Relaxed surfaces of Mn7SbAsO12 (Imma)

Miller indices refer to the conventional cell with roughly a = 6.1 Å, b = 18.8 Å, c = 8.7 Å. A slab's termination, or an adsorbate's site, needn't be the most stable one. Unless it was free, the lattice is the bulk crystal's, which may come from another functional.

A (001) slab with OH added as an adsorbate (4 As, 1 H, 28 Mn, 49 O and 4 Sb atoms, net moment 17 μB), relaxed in r2SCAN+U with the first 30 atoms held:
86
Lattice="6.1435 0 0 0 18.9703 0 0 0 23.0762" pbc="T T F"
Sb 6.121 9.75 5.865
O 4.433 14.241 5.997
O 4.781 11.125 6.068
O 1.288 11.153 6.06
O 1.528 14.308 6.081
O 1.814 17.444 6.138
Mn 6.07 12.885 6.212
Mn 0.249 16.351 6.347
As 3.016 14.267 6.909
Mn 3.033 10.978 7.065
O 5.036 17.569 7.146
Mn 3.242 17.5 7.161
O 6.14 9.208 7.803
O 0.143 3.176 7.936
O 3.015 12.888 7.941
O 0.005 6.226 7.961
O 3.078 15.632 7.952
Mn 4.734 1.644 8.142
Mn 1.515 1.767 8.211
Mn 1.521 4.727 8.152
Mn 4.724 4.656 8.194
Mn 1.495 7.66 8.22
Mn 4.652 7.65 8.22
O 3.015 0.275 8.282
O 0.23 0.508 8.321
O 3.074 3.158 8.306
O 3.095 6.173 8.316
O 3.067 9.239 8.275
O 6.111 12.8 8.329
O 0.078 15.614 8.336
Mn 6.058 17.649 8.888
Mn 0.037 10.816 9.144
As 6.132 14.217 9.26
Mn 3.063 12.673 10.013
Mn 3.007 15.804 10.035
O 4.416 11.007 10.12
O 1.77 10.953 10.19
O 1.4 14.18 10.246
O 4.698 14.25 10.203
O 1.63 17.531 10.195
O 4.386 17.51 10.215
O 1.44 4.69 10.342
O 4.725 4.701 10.33
Sb 3.127 9.49 10.266
Sb 3.023 18.962 10.305
O 4.406 1.419 10.388
O 4.498 8.049 10.377
O 1.74 8.059 10.376
O 1.74 1.491 10.451
Mn 3.105 3.156 10.538
Mn 3.088 6.35 10.506
As 0.01 4.681 11.281
Mn 6.125 1.297 11.459
Mn 0.093 8.212 11.918
O 6.07 3.272 12.21
O 0.011 6.06 12.216
O 2.994 15.659 12.235
O 3.256 9.799 12.286
O 6.039 10.126 12.272
Mn 4.69 11.344 12.313
O 3.097 12.663 12.264
Mn 1.432 17.134 12.316
Mn 4.6 17.14 12.328
O 3.019 18.671 12.316
Mn 1.534 11.225 12.4
Mn 1.4 14.187 12.422
Mn 4.595 14.254 12.431
O 2.936 3.339 12.637
O 3.131 6.065 12.59
O 6.015 12.743 12.639
O 6.09 15.731 12.63
O 6.098 18.662 12.811
Mn 3.241 7.955 13.227
Mn 2.969 1.428 13.519
O 1.486 8.031 13.462
As 2.976 4.719 13.641
O 4.981 7.805 13.8
Mn 0.168 6.571 14.212
Mn 5.994 3.345 14.35
O 1.445 4.873 14.397
O 4.717 1.588 14.514
O 1.224 1.658 14.525
O 4.334 4.633 14.609
Sb 6.073 0.235 14.744
O 0.132 6.736 16.008
H 5.555 7.315 16.276

A (001) slab with O added as an adsorbate (4 As, 28 Mn, 49 O and 4 Sb atoms, net moment 18 μB), relaxed in r2SCAN+U with the first 30 atoms held:
85
Lattice="6.1435 0 0 0 18.9703 0 0 0 23.0762" pbc="T T F"
Sb 6.121 9.75 5.865
O 4.433 14.241 5.997
O 4.781 11.125 6.068
O 1.288 11.153 6.06
O 1.528 14.308 6.081
O 1.814 17.444 6.138
Mn 6.07 12.885 6.212
Mn 0.249 16.351 6.347
As 3.016 14.267 6.909
Mn 3.033 10.978 7.065
O 5.036 17.569 7.146
Mn 3.242 17.5 7.161
O 6.14 9.208 7.803
O 0.143 3.176 7.936
O 3.015 12.888 7.941
O 0.005 6.226 7.961
O 3.078 15.632 7.952
Mn 4.734 1.644 8.142
Mn 1.515 1.767 8.211
Mn 1.521 4.727 8.152
Mn 4.724 4.656 8.194
Mn 1.495 7.66 8.22
Mn 4.652 7.65 8.22
O 3.015 0.275 8.282
O 0.23 0.508 8.321
O 3.074 3.158 8.306
O 3.095 6.173 8.316
O 3.067 9.239 8.275
O 6.111 12.8 8.329
O 0.078 15.614 8.336
Mn 6.058 17.651 8.892
Mn 0.036 10.819 9.141
As 6.133 14.217 9.26
Mn 3.071 12.678 10.01
Mn 3.008 15.811 10.036
O 4.416 11.002 10.126
O 1.773 10.959 10.184
O 1.4 14.177 10.249
O 4.699 14.248 10.204
O 1.634 17.531 10.198
O 4.387 17.509 10.217
O 1.453 4.702 10.337
O 4.735 4.711 10.327
Sb 3.121 9.492 10.265
Sb 3.026 18.966 10.307
O 4.412 1.419 10.388
O 1.743 1.493 10.45
O 4.483 8.046 10.366
O 1.733 8.064 10.387
Mn 3.113 3.16 10.536
Mn 3.086 6.333 10.508
As 0.021 4.706 11.284
Mn 6.13 1.317 11.473
Mn 0.067 8.203 11.84
O 6.088 3.292 12.205
O 0.03 6.082 12.212
O 6.052 10.131 12.248
O 2.988 15.655 12.238
O 3.244 9.786 12.294
Mn 4.697 11.333 12.313
O 3.114 12.648 12.264
Mn 1.433 17.144 12.32
Mn 4.604 17.15 12.333
O 3.027 18.675 12.317
Mn 1.535 11.244 12.391
Mn 1.391 14.198 12.42
Mn 4.59 14.258 12.433
O 2.964 3.354 12.624
O 3.178 6.079 12.599
O 6.008 12.736 12.635
O 6.088 15.73 12.628
O 6.106 18.667 12.813
Mn 3.269 7.935 13.241
Mn 2.998 1.447 13.515
O 1.468 7.971 13.528
As 3.005 4.721 13.65
O 5.004 7.892 13.714
Mn 6.035 3.397 14.348
Mn 0.264 6.768 14.273
O 1.483 4.899 14.393
O 4.746 1.616 14.499
O 1.25 1.683 14.508
O 4.357 4.632 14.617
Sb 6.097 0.267 14.743
O 0.066 6.761 15.866

A (001) slab with O2H added as an adsorbate (4 As, 1 H, 28 Mn, 50 O and 4 Sb atoms, net moment 17 μB), relaxed in r2SCAN+U with the first 30 atoms held:
87
Lattice="6.1435 0 0 0 18.9703 0 0 0 23.0762" pbc="T T F"
Sb 6.121 9.75 5.865
O 4.433 14.241 5.997
O 4.781 11.125 6.068
O 1.288 11.153 6.06
O 1.528 14.308 6.081
O 1.814 17.444 6.138
Mn 6.07 12.885 6.212
Mn 0.249 16.351 6.347
As 3.016 14.267 6.909
Mn 3.033 10.978 7.065
O 5.036 17.569 7.146
Mn 3.242 17.5 7.161
O 6.14 9.208 7.803
O 0.143 3.176 7.936
O 3.015 12.888 7.941
O 0.005 6.226 7.961
O 3.078 15.632 7.952
Mn 4.734 1.644 8.142
Mn 1.515 1.767 8.211
Mn 1.521 4.727 8.152
Mn 4.724 4.656 8.194
Mn 1.495 7.66 8.22
Mn 4.652 7.65 8.22
O 3.015 0.275 8.282
O 0.23 0.508 8.321
O 3.074 3.158 8.306
O 3.095 6.173 8.316
O 3.067 9.239 8.275
O 6.111 12.8 8.329
O 0.078 15.614 8.336
Mn 6.059 17.649 8.887
Mn 0.033 10.815 9.143
As 6.132 14.217 9.26
Mn 3.061 12.675 10.011
Mn 3.007 15.804 10.034
O 4.413 11.008 10.121
O 1.768 10.955 10.186
O 1.399 14.18 10.247
O 4.698 14.25 10.203
O 1.631 17.53 10.195
O 4.387 17.508 10.214
O 1.448 4.688 10.34
O 4.73 4.7 10.332
Sb 3.123 9.49 10.266
Sb 3.025 18.961 10.304
O 4.408 1.418 10.387
O 4.494 8.049 10.374
O 1.736 8.06 10.383
O 1.744 1.491 10.451
Mn 3.11 3.156 10.543
Mn 3.089 6.348 10.509
As 0.018 4.68 11.28
Mn 6.128 1.292 11.454
Mn 0.08 8.214 11.923
O 6.085 3.266 12.202
O 0.02 6.056 12.217
O 2.994 15.66 12.236
O 3.246 9.801 12.285
O 6.035 10.13 12.265
Mn 4.686 11.346 12.31
O 3.094 12.666 12.263
Mn 1.432 17.134 12.315
Mn 4.6 17.14 12.327
O 3.021 18.67 12.315
Mn 1.53 11.229 12.391
Mn 1.399 14.188 12.422
Mn 4.594 14.256 12.43
O 2.97 3.339 12.646
O 3.111 6.065 12.596
O 6.011 12.745 12.643
O 6.09 15.73 12.631
O 6.098 18.659 12.809
Mn 3.226 7.954 13.224
Mn 2.98 1.426 13.518
O 1.469 8.046 13.496
As 2.991 4.719 13.652
O 4.962 7.815 13.756
Mn 0.178 6.585 14.211
Mn 6.011 3.334 14.338
O 1.455 4.839 14.402
O 1.235 1.644 14.524
O 4.728 1.588 14.516
O 4.37 4.664 14.601
Sb 6.078 0.228 14.743
O 0.113 6.833 16.036
O 1.486 6.957 16.393
H 1.579 7.92 16.449

A (001) slab with O2H added as an adsorbate (4 As, 1 H, 28 Mn, 50 O and 4 Sb atoms, net moment 17 μB), relaxed in r2SCAN+U with the first 30 atoms held:
87
Lattice="6.1435 0 0 0 18.9703 0 0 0 23.0762" pbc="T T F"
Sb 6.121 9.75 5.865
O 4.433 14.241 5.997
O 4.781 11.125 6.068
O 1.288 11.153 6.06
O 1.528 14.308 6.081
O 1.814 17.444 6.138
Mn 6.07 12.885 6.212
Mn 0.249 16.351 6.347
As 3.016 14.267 6.909
Mn 3.033 10.978 7.065
O 5.036 17.569 7.146
Mn 3.242 17.5 7.161
O 6.14 9.208 7.803
O 0.143 3.176 7.936
O 3.015 12.888 7.941
O 0.005 6.226 7.961
O 3.078 15.632 7.952
Mn 4.734 1.644 8.142
Mn 1.515 1.767 8.211
Mn 1.521 4.727 8.152
Mn 4.724 4.656 8.194
Mn 1.495 7.66 8.22
Mn 4.652 7.65 8.22
O 3.015 0.275 8.282
O 0.23 0.508 8.321
O 3.074 3.158 8.306
O 3.095 6.173 8.316
O 3.067 9.239 8.275
O 6.111 12.8 8.329
O 0.078 15.614 8.336
Mn 6.057 17.651 8.892
Mn 0.051 10.815 9.144
As 6.138 14.217 9.26
Mn 3.081 12.676 10.011
Mn 3.011 15.811 10.036
O 4.43 11.003 10.122
O 1.787 10.958 10.19
O 1.406 14.179 10.246
O 4.705 14.251 10.205
O 1.633 17.531 10.2
O 4.386 17.514 10.221
O 1.44 4.685 10.331
O 4.711 4.7 10.318
Sb 3.136 9.489 10.267
Sb 3.022 18.967 10.308
O 4.405 1.424 10.391
O 4.495 8.044 10.374
O 1.744 8.066 10.39
O 1.735 1.493 10.454
Mn 3.102 3.161 10.524
Mn 3.088 6.343 10.514
As 0.003 4.711 11.269
Mn 6.121 1.333 11.477
Mn 0.113 8.197 11.902
O 6.044 3.311 12.218
O 0.025 6.085 12.186
O 2.994 15.661 12.239
O 3.279 9.799 12.295
O 6.072 10.127 12.256
Mn 4.716 11.337 12.309
O 3.128 12.654 12.263
Mn 1.433 17.147 12.322
Mn 4.603 17.154 12.334
O 3.02 18.681 12.322
Mn 1.554 11.242 12.394
Mn 1.402 14.201 12.419
Mn 4.6 14.259 12.432
O 2.877 3.364 12.616
O 3.213 6.079 12.62
O 6.029 12.742 12.633
O 6.09 15.738 12.63
O 6.106 18.679 12.816
Mn 3.32 7.974 13.262
Mn 2.961 1.452 13.515
O 1.541 8.009 13.516
As 2.935 4.726 13.632
O 5.053 7.898 13.806
Mn 0.301 6.763 14.35
Mn 5.976 3.418 14.357
O 1.435 4.963 14.413
O 4.713 1.617 14.49
O 1.216 1.717 14.515
Sb 6.078 0.282 14.743
O 4.203 4.522 14.693
O 5.907 6.188 16.03
H 4.138 5.716 16.13
O 4.614 6.493 16.487

A (001) slab (4 As, 28 Mn, 48 O and 4 Sb atoms, net moment 16 μB), relaxed in r2SCAN+U with the first 30 atoms held:
84
Lattice="6.1435 0 0 0 18.9703 0 0 0 23.0762" pbc="T T F"
Sb 6.121 9.75 5.865
O 4.433 14.241 5.997
O 4.781 11.125 6.068
O 1.288 11.153 6.06
O 1.528 14.308 6.081
O 1.814 17.444 6.138
Mn 6.07 12.885 6.212
Mn 0.249 16.351 6.347
As 3.016 14.267 6.909
Mn 3.033 10.978 7.065
O 5.036 17.569 7.146
Mn 3.242 17.5 7.161
O 6.14 9.208 7.803
O 0.143 3.176 7.936
O 3.015 12.888 7.941
O 0.005 6.226 7.961
O 3.078 15.632 7.952
Mn 4.734 1.644 8.142
Mn 1.515 1.767 8.211
Mn 1.521 4.727 8.152
Mn 4.724 4.656 8.194
Mn 1.495 7.66 8.22
Mn 4.652 7.65 8.22
O 3.015 0.275 8.282
O 0.23 0.508 8.321
O 3.074 3.158 8.306
O 3.095 6.173 8.316
O 3.067 9.239 8.275
O 6.111 12.8 8.329
O 0.078 15.614 8.336
Mn 6.063 17.647 8.886
Mn 0.02 10.81 9.149
As 6.131 14.216 9.259
Mn 3.053 12.672 10.011
Mn 3.01 15.801 10.034
O 4.401 11.008 10.126
O 1.758 10.958 10.18
O 1.397 14.185 10.247
O 4.697 14.251 10.203
O 1.635 17.533 10.2
O 4.393 17.508 10.214
O 1.473 4.666 10.323
O 4.729 4.657 10.317
Sb 3.11 9.488 10.268
Sb 3.031 18.96 10.304
O 4.412 1.418 10.393
O 1.727 8.059 10.395
O 4.483 8.051 10.377
O 1.754 1.491 10.457
Mn 3.089 6.357 10.517
Mn 3.113 3.154 10.555
As 0.03 4.672 11.243
Mn 6.137 1.287 11.445
Mn 0.05 8.209 11.985
O 6.137 3.267 12.191
O 0.018 6.052 12.153
O 2.999 15.665 12.236
O 3.211 9.811 12.285
O 6.021 10.129 12.267
Mn 4.671 11.35 12.312
O 3.079 12.676 12.263
Mn 1.442 17.132 12.317
Mn 4.609 17.138 12.326
O 3.035 18.673 12.319
Mn 1.512 11.233 12.387
Mn 1.4 14.185 12.423
Mn 4.595 14.256 12.429
O 3.111 6.081 12.614
O 6.007 12.748 12.643
O 6.097 15.734 12.636
O 3.039 3.362 12.691
O 6.11 18.665 12.814
Mn 3.185 7.991 13.25
Mn 3.033 1.429 13.514
O 1.422 8.03 13.586
As 3.072 4.751 13.684
O 4.884 7.881 13.801
Mn 0.153 6.557 14.213
Mn 6.106 3.327 14.302
O 1.288 1.635 14.528
O 4.778 1.614 14.525
O 1.577 4.837 14.527
O 4.506 4.738 14.586
Sb 6.112 0.233 14.743

A (001) slab with H added as an adsorbate (4 As, 1 H, 28 Mn, 48 O and 4 Sb atoms, net moment 17 μB), relaxed in r2SCAN+U with the first 30 atoms held:
85
Lattice="6.1435 0 0 0 18.9703 0 0 0 23.0762" pbc="T T F"
Sb 6.121 9.75 5.865
O 4.433 14.241 5.997
O 4.781 11.125 6.068
O 1.288 11.153 6.06
O 1.528 14.308 6.081
O 1.814 17.444 6.138
Mn 6.07 12.885 6.212
Mn 0.249 16.351 6.347
As 3.016 14.267 6.909
Mn 3.033 10.978 7.065
O 5.036 17.569 7.146
Mn 3.242 17.5 7.161
O 6.14 9.208 7.803
O 0.143 3.176 7.936
O 3.015 12.888 7.941
O 0.005 6.226 7.961
O 3.078 15.632 7.952
Mn 4.734 1.644 8.142
Mn 1.515 1.767 8.211
Mn 1.521 4.727 8.152
Mn 4.724 4.656 8.194
Mn 1.495 7.66 8.22
Mn 4.652 7.65 8.22
O 3.015 0.275 8.282
O 0.23 0.508 8.321
O 3.074 3.158 8.306
O 3.095 6.173 8.316
O 3.067 9.239 8.275
O 6.111 12.8 8.329
O 0.078 15.614 8.336
Mn 6.074 17.646 8.883
Mn 6.141 10.834 9.109
As 0.009 14.22 9.263
Mn 3.067 12.672 10.027
Mn 3.036 15.808 10.041
O 1.708 10.941 10.218
O 4.42 10.954 10.2
O 1.428 14.197 10.228
O 4.716 14.245 10.2
O 1.647 17.538 10.201
O 4.41 17.521 10.21
O 1.479 4.647 10.323
O 4.738 4.625 10.314
Sb 3.074 9.473 10.296
Sb 3.042 18.962 10.299
O 4.422 1.421 10.381
O 1.761 1.491 10.443
O 1.697 8.022 10.369
O 4.463 8.033 10.376
Mn 3.087 6.325 10.518
Mn 3.119 3.14 10.559
As 0.036 4.621 11.242
Mn 0.003 1.255 11.424
Mn 0.026 8.099 11.833
O 0.02 3.222 12.193
O 0.015 5.99 12.165
O 3.069 12.771 12.234
O 3.053 15.708 12.232
O 3.079 9.727 12.289
Mn 1.47 17.158 12.326
Mn 4.631 17.16 12.331
O 3.052 18.696 12.315
Mn 1.509 11.348 12.403
Mn 4.63 11.371 12.376
Mn 1.462 14.256 12.439
Mn 4.666 14.258 12.417
O 3.111 6.057 12.607
O 6.142 12.817 12.616
O 6.125 15.779 12.633
O 3.094 3.341 12.696
O 6.122 10.036 12.739
O 6.127 18.684 12.83
Mn 3.104 7.962 13.277
Mn 3.07 1.42 13.542
H 6.021 9.51 13.554
As 3.095 4.732 13.685
O 1.366 7.907 13.699
O 4.841 7.929 13.753
Mn 0.037 6.503 14.22
Mn 0.009 3.306 14.312
O 1.62 4.777 14.545
O 1.327 1.616 14.561
O 4.81 1.621 14.567
O 4.561 4.77 14.559
Sb 6.137 0.227 14.763

A (001) slab with H added as an adsorbate (4 As, 1 H, 28 Mn, 48 O and 4 Sb atoms, net moment 17 μB), relaxed in r2SCAN+U with the first 30 atoms held:
85
Lattice="6.1435 0 0 0 18.9703 0 0 0 23.0762" pbc="T T F"
Sb 6.121 9.75 5.865
O 4.433 14.241 5.997
O 4.781 11.125 6.068
O 1.288 11.153 6.06
O 1.528 14.308 6.081
O 1.814 17.444 6.138
Mn 6.07 12.885 6.212
Mn 0.249 16.351 6.347
As 3.016 14.267 6.909
Mn 3.033 10.978 7.065
O 5.036 17.569 7.146
Mn 3.242 17.5 7.161
O 6.14 9.208 7.803
O 0.143 3.176 7.936
O 3.015 12.888 7.941
O 0.005 6.226 7.961
O 3.078 15.632 7.952
Mn 4.734 1.644 8.142
Mn 1.515 1.767 8.211
Mn 1.521 4.727 8.152
Mn 4.724 4.656 8.194
Mn 1.495 7.66 8.22
Mn 4.652 7.65 8.22
O 3.015 0.275 8.282
O 0.23 0.508 8.321
O 3.074 3.158 8.306
O 3.095 6.173 8.316
O 3.067 9.239 8.275
O 6.111 12.8 8.329
O 0.078 15.614 8.336
Mn 6.061 17.653 8.898
Mn 6.12 10.816 9.137
As 6.12 14.219 9.26
Mn 3.033 12.674 10.01
Mn 3.001 15.817 10.038
O 1.716 10.96 10.175
O 4.373 10.998 10.17
O 4.683 14.248 10.2
O 1.643 17.54 10.218
O 4.394 17.502 10.229
Sb 3.045 -0.001 10.31
O 4.788 4.633 10.301
O 1.501 4.687 10.301
Sb 3.067 9.485 10.28
O 1.382 14.181 10.257
O 4.446 1.405 10.386
O 1.765 1.494 10.447
O 1.687 8.063 10.404
O 4.457 8.064 10.367
Mn 3.139 3.161 10.543
Mn 3.092 6.332 10.499
As 0.072 4.679 11.242
Mn 0.017 1.345 11.477
Mn 6.098 8.198 11.894
O 0.034 6.079 12.121
O 0.173 3.316 12.241
O 2.986 15.672 12.25
O 3.098 9.775 12.309
O 5.96 10.12 12.344
Mn 4.608 11.33 12.344
O 3.048 12.661 12.269
Mn 1.445 17.167 12.336
Mn 4.617 17.175 12.35
O 3.058 18.698 12.332
Mn 1.446 11.254 12.36
Mn 1.371 14.205 12.423
Mn 4.566 14.275 12.423
O 3.014 6.081 12.54
O 3.374 3.371 12.581
O 5.937 12.739 12.639
O 6.089 15.751 12.64
O 6.13 18.716 12.853
Mn 2.945 7.854 13.269
Mn 3.151 1.516 13.474
As 3.066 4.705 13.696
O 4.71 7.841 13.697
O 1.165 7.814 13.753
Mn 5.943 6.541 14.198
O 4.702 5.009 14.332
Mn 0.036 3.476 14.379
O 1.385 1.763 14.478
O 4.862 1.724 14.589
Sb 0.077 0.359 14.764
O 0.792 5.318 15.382
H 0.355 5.386 16.239

A (001) slab with H added as an adsorbate (4 As, 1 H, 28 Mn, 48 O and 4 Sb atoms, net moment 17 μB), relaxed in r2SCAN+U with the first 30 atoms held:
85
Lattice="6.1435 0 0 0 18.9703 0 0 0 23.0762" pbc="T T F"
Sb 6.121 9.75 5.865
O 4.433 14.241 5.997
O 4.781 11.125 6.068
O 1.288 11.153 6.06
O 1.528 14.308 6.081
O 1.814 17.444 6.138
Mn 6.07 12.885 6.212
Mn 0.249 16.351 6.347
As 3.016 14.267 6.909
Mn 3.033 10.978 7.065
O 5.036 17.569 7.146
Mn 3.242 17.5 7.161
O 6.14 9.208 7.803
O 0.143 3.176 7.936
O 3.015 12.888 7.941
O 0.005 6.226 7.961
O 3.078 15.632 7.952
Mn 4.734 1.644 8.142
Mn 1.515 1.767 8.211
Mn 1.521 4.727 8.152
Mn 4.724 4.656 8.194
Mn 1.495 7.66 8.22
Mn 4.652 7.65 8.22
O 3.015 0.275 8.282
O 0.23 0.508 8.321
O 3.074 3.158 8.306
O 3.095 6.173 8.316
O 3.067 9.239 8.275
O 6.111 12.8 8.329
O 0.078 15.614 8.336
Mn 6.061 17.649 8.887
Mn 0.038 10.824 9.111
As 6.137 14.217 9.258
Mn 3.084 12.668 10.007
Mn 3.011 15.802 10.03
O 4.434 11.002 10.111
O 1.758 10.956 10.171
O 1.405 14.178 10.244
O 4.702 14.253 10.198
O 1.635 17.526 10.192
O 4.39 17.503 10.211
O 1.446 4.695 10.335
O 4.714 4.675 10.321
Sb 3.13 9.494 10.275
Sb 3.028 18.958 10.304
O 4.407 1.415 10.39
O 4.497 8.05 10.37
O 1.737 8.067 10.4
O 1.746 1.486 10.452
Mn 3.099 3.157 10.556
Mn 3.099 6.353 10.572
As 0.008 4.685 11.261
Mn 6.129 1.287 11.447
Mn 0.079 8.154 11.816
O 6.111 3.268 12.186
O 6.107 6.058 12.196
O 3.125 12.663 12.248
O 2.997 15.648 12.234
O 3.233 9.884 12.26
Mn 1.49 11.236 12.34
Mn 4.663 11.31 12.329
Mn 1.435 17.122 12.307
Mn 4.601 17.124 12.32
O 3.027 18.66 12.314
O 6.004 10.073 12.383
Mn 1.4 14.178 12.413
Mn 4.597 14.243 12.418
O 3.066 6.091 12.631
O 6.001 12.704 12.595
O 6.092 15.708 12.634
O 2.997 3.336 12.669
O 6.099 18.641 12.796
Mn 3.015 1.423 13.514
Mn 3.268 8.121 13.621
As 3.023 4.742 13.653
O 1.269 8.046 13.702
H 0.674 8.686 14.128
Mn 6.08 3.278 14.303
Mn 6.105 6.384 14.336
O 4.905 7.844 14.424
O 1.269 1.589 14.526
O 4.762 1.567 14.521
O 1.531 4.781 14.511
O 4.464 4.67 14.558
Sb 6.095 0.187 14.732

A (001) slab with H added as an adsorbate (4 As, 1 H, 28 Mn, 48 O and 4 Sb atoms, net moment 17 μB), relaxed in r2SCAN+U with the first 30 atoms held:
85
Lattice="6.1435 0 0 0 18.9703 0 0 0 23.0762" pbc="T T F"
Sb 6.121 9.75 5.865
O 4.433 14.241 5.997
O 4.781 11.125 6.068
O 1.288 11.153 6.06
O 1.528 14.308 6.081
O 1.814 17.444 6.138
Mn 6.07 12.885 6.212
Mn 0.249 16.351 6.347
As 3.016 14.267 6.909
Mn 3.033 10.978 7.065
O 5.036 17.569 7.146
Mn 3.242 17.5 7.161
O 6.14 9.208 7.803
O 0.143 3.176 7.936
O 3.015 12.888 7.941
O 0.005 6.226 7.961
O 3.078 15.632 7.952
Mn 4.734 1.644 8.142
Mn 1.515 1.767 8.211
Mn 1.521 4.727 8.152
Mn 4.724 4.656 8.194
Mn 1.495 7.66 8.22
Mn 4.652 7.65 8.22
O 3.015 0.275 8.282
O 0.23 0.508 8.321
O 3.074 3.158 8.306
O 3.095 6.173 8.316
O 3.067 9.239 8.275
O 6.111 12.8 8.329
O 0.078 15.614 8.336
Mn 6.065 17.648 8.885
Mn 0.018 10.82 9.12
As 6.137 14.217 9.258
Mn 3.085 12.675 10.002
Mn 3.012 15.802 10.029
O 4.415 10.993 10.119
O 1.751 10.982 10.156
O 1.404 14.181 10.246
O 4.703 14.254 10.201
O 1.64 17.529 10.196
O 4.396 17.5 10.211
O 1.501 4.652 10.314
O 4.762 4.668 10.33
Sb 3.086 9.496 10.277
Sb 3.038 18.957 10.301
O 4.425 1.407 10.388
O 4.445 8.039 10.362
O 1.683 8.083 10.425
O 1.765 1.487 10.451
Mn 3.139 3.152 10.554
Mn 3.044 6.36 10.573
As 0.066 4.66 11.249
Mn 0.007 1.274 11.438
Mn 6.014 8.167 11.859
O 0.032 3.247 12.186
O 0.116 6.037 12.17
O 3.122 12.675 12.249
O 2.997 15.66 12.235
O 3.22 9.872 12.263
O 6.046 10.121 12.334
Mn 1.512 11.273 12.333
Mn 4.684 11.332 12.31
Mn 1.447 17.131 12.31
Mn 4.612 17.132 12.32
O 3.043 18.662 12.313
Mn 1.404 14.193 12.413
Mn 4.598 14.259 12.423
O 3.095 6.079 12.64
O 6 12.737 12.615
O 6.104 15.724 12.635
O 3.109 3.321 12.677
O 6.116 18.646 12.803
Mn 3.066 1.41 13.522
Mn 3.321 8.099 13.624
As 3.112 4.727 13.657
O 5.199 7.904 13.755
Mn 0.009 3.27 14.3
Mn 0.162 6.386 14.287
O 1.321 1.573 14.536
O 4.811 1.576 14.539
O 1.636 4.721 14.535
O 4.569 4.721 14.549
H 0.952 8.607 14.514
O 1.61 7.902 14.593
Sb 6.135 0.183 14.74

A (001) slab with H added as an adsorbate (4 As, 1 H, 28 Mn, 48 O and 4 Sb atoms, net moment 17 μB), relaxed in r2SCAN+U with the first 30 atoms held:
85
Lattice="6.1435 0 0 0 18.9703 0 0 0 23.0762" pbc="T T F"
Sb 6.121 9.75 5.865
O 4.433 14.241 5.997
O 4.781 11.125 6.068
O 1.288 11.153 6.06
O 1.528 14.308 6.081
O 1.814 17.444 6.138
Mn 6.07 12.885 6.212
Mn 0.249 16.351 6.347
As 3.016 14.267 6.909
Mn 3.033 10.978 7.065
O 5.036 17.569 7.146
Mn 3.242 17.5 7.161
O 6.14 9.208 7.803
O 0.143 3.176 7.936
O 3.015 12.888 7.941
O 0.005 6.226 7.961
O 3.078 15.632 7.952
Mn 4.734 1.644 8.142
Mn 1.515 1.767 8.211
Mn 1.521 4.727 8.152
Mn 4.724 4.656 8.194
Mn 1.495 7.66 8.22
Mn 4.652 7.65 8.22
O 3.015 0.275 8.282
O 0.23 0.508 8.321
O 3.074 3.158 8.306
O 3.095 6.173 8.316
O 3.067 9.239 8.275
O 6.111 12.8 8.329
O 0.078 15.614 8.336
Mn 6.063 17.648 8.886
Mn 0.007 10.823 9.116
As 6.125 14.217 9.259
Mn 3.036 12.668 10.012
Mn 3.006 15.8 10.032
O 4.402 11.016 10.12
O 1.729 10.94 10.175
O 1.39 14.182 10.247
O 4.689 14.251 10.197
O 1.635 17.53 10.197
O 4.393 17.503 10.211
O 4.723 4.639 10.309
O 1.461 4.696 10.339
Sb 3.121 9.492 10.276
Sb 3.033 18.957 10.303
O 4.413 1.413 10.392
O 1.745 8.05 10.392
O 4.508 8.064 10.375
O 1.753 1.486 10.454
Mn 3.102 3.153 10.555
Mn 3.127 6.357 10.557
As 0.014 4.672 11.25
Mn 6.137 1.28 11.443
Mn 0.148 8.175 11.853
O 0.01 3.261 12.188
O 6.073 6.053 12.165
O 2.999 15.661 12.233
O 3.162 9.861 12.269
Mn 4.611 11.332 12.327
O 3.055 12.685 12.252
Mn 1.443 17.121 12.312
Mn 4.609 17.127 12.321
O 3.039 18.664 12.316
O 5.925 10.058 12.373
Mn 1.43 11.215 12.35
Mn 1.396 14.172 12.42
Mn 4.587 14.245 12.416
O 3.135 6.092 12.624
O 5.981 12.712 12.615
O 6.097 15.713 12.634
O 3.084 3.338 12.681
O 6.111 18.648 12.806
Mn 3.064 1.418 13.515
Mn 2.986 8.101 13.566
As 3.097 4.748 13.653
O 1.09 7.972 13.661
Mn 0.008 3.29 14.3
Mn 0 6.431 14.271
O 1.316 1.591 14.524
O 4.808 1.595 14.532
O 4.562 4.743 14.541
O 1.619 4.771 14.523
H 5.255 8.641 14.544
O 4.662 7.881 14.613
Sb 6.13 0.2 14.739
